Relaxed structures: R32 Ni3S2(10-11) on I41/a BaWO4(001)

2 cells of Ni3S2(10-11) on 1 of BaWO4(001), with [10-1-2] along [100]; the film is strained by −0.9% and −1.8% in the plane and +1.5% along its normal. The learned potential PET-MAD placed the film on the substrate, for up to three pairs of terminations. DFT then relaxed up to 6 Å on each side of the interface, with the rest of the substrate held and the rest of the film rigid, and the same atoms of each slab alone.

The interface (6 Ba, 18 Ni, 24 O, 12 S and 6 W atoms), relaxed in r2SCAN+rVV10:
66
Lattice="5.609 0 0 0 5.609 0 0 0 43.2" pbc="T T F"
O 4.385 2.014 6.796
O 1.208 3.602 6.796
Ba 2.805 5.607 7.716
W 5.605 2.802 7.801
O 0.81 1.493 8.735
O 4.795 4.106 8.746
O 3.533 1.507 9.872
O 2.076 4.098 9.87
Ba 0.001 0 10.858
W 2.805 2.803 10.86
O 1.509 2.088 11.857
O 4.1 3.521 11.857
O 4.1 0.717 12.997
O 1.509 4.892 12.997
W 2.804 0 13.997
Ba 0 2.804 13.997
O 2.088 1.295 14.997
O 3.521 4.314 14.997
O 4.892 1.295 16.137
O 0.717 4.314 16.137
W 0 0 17.137
Ba 2.804 2.804 17.137
O 1.295 0.717 18.137
O 4.314 4.892 18.137
O 4.314 2.088 19.277
O 1.295 3.521 19.277
Ba 2.787 0.003 20.265
W 5.601 2.82 20.28
O 4.887 4.143 21.245
O 0.752 1.553 21.286
O 3.655 1.629 22.254
O 1.977 4.098 22.434
W 2.843 2.808 23.32
Ba 5.581 0.053 23.433
O 1.749 1.816 24.33
O 4.12 3.608 24.288
Ni 2.106 0.825 26.16
S 4.201 1.443 26.248
Ni 4.926 3.517 26.181
S 1.397 4.332 26.164
Ni 5.605 0.091 27.186
Ni 2.794 2.933 27.224
S 1.394 1.482 28.206
Ni 0.689 3.578 28.234
S 4.204 4.275 28.207
Ni 3.502 0.767 28.255
Ni 2.047 0.754 30.216
Ni 4.855 3.558 30.22
S 1.355 4.264 30.249
S 4.159 1.459 30.261
Ni 5.556 0.082 31.261
Ni 2.751 2.886 31.261
Ni 3.442 0.752 32.297
S 1.333 1.461 32.265
Ni 0.638 3.557 32.297
S 4.138 4.265 32.265
Ni 1.952 0.759 34.26
S 4.091 1.443 34.311
Ni 4.756 3.564 34.26
S 1.286 4.247 34.311
Ni 5.511 0.06 35.359
Ni 2.707 2.865 35.359
Ni 3.342 0.62 36.25
Ni 0.537 3.424 36.25
S 1.336 1.426 36.376
S 4.141 4.231 36.376

The strained slab of R32 Ni3S2(10-11) alone (18 Ni and 12 S atoms), relaxed in r2SCAN+rVV10:
30
Lattice="5.609 0 0 0 5.609 0 0 0 24" pbc="T T F"
S 4.108 1.447 6.861
S 1.303 4.252 6.861
Ni 2.108 0.644 7.015
Ni 4.913 3.448 7.015
Ni 5.543 0.088 7.903
Ni 2.739 2.892 7.903
S 1.344 1.474 8.94
S 4.149 4.278 8.94
Ni 3.486 0.78 9.004
Ni 0.682 3.585 9.004
Ni 2.006 0.776 10.963
S 4.118 1.483 10.997
Ni 4.811 3.58 10.962
S 1.313 4.287 10.998
Ni 5.511 0.104 12.005
Ni 2.707 2.909 12.005
Ni 3.398 0.775 13.041
S 1.289 1.483 13.009
Ni 0.593 3.579 13.041
S 4.093 4.288 13.009
Ni 1.907 0.782 15.003
Ni 4.712 3.587 15.003
S 4.046 1.465 15.055
S 1.242 4.27 15.055
Ni 5.467 0.083 16.103
Ni 2.662 2.887 16.103
Ni 3.297 0.642 16.993
Ni 0.493 3.447 16.993
S 1.292 1.448 17.119
S 4.096 4.253 17.119
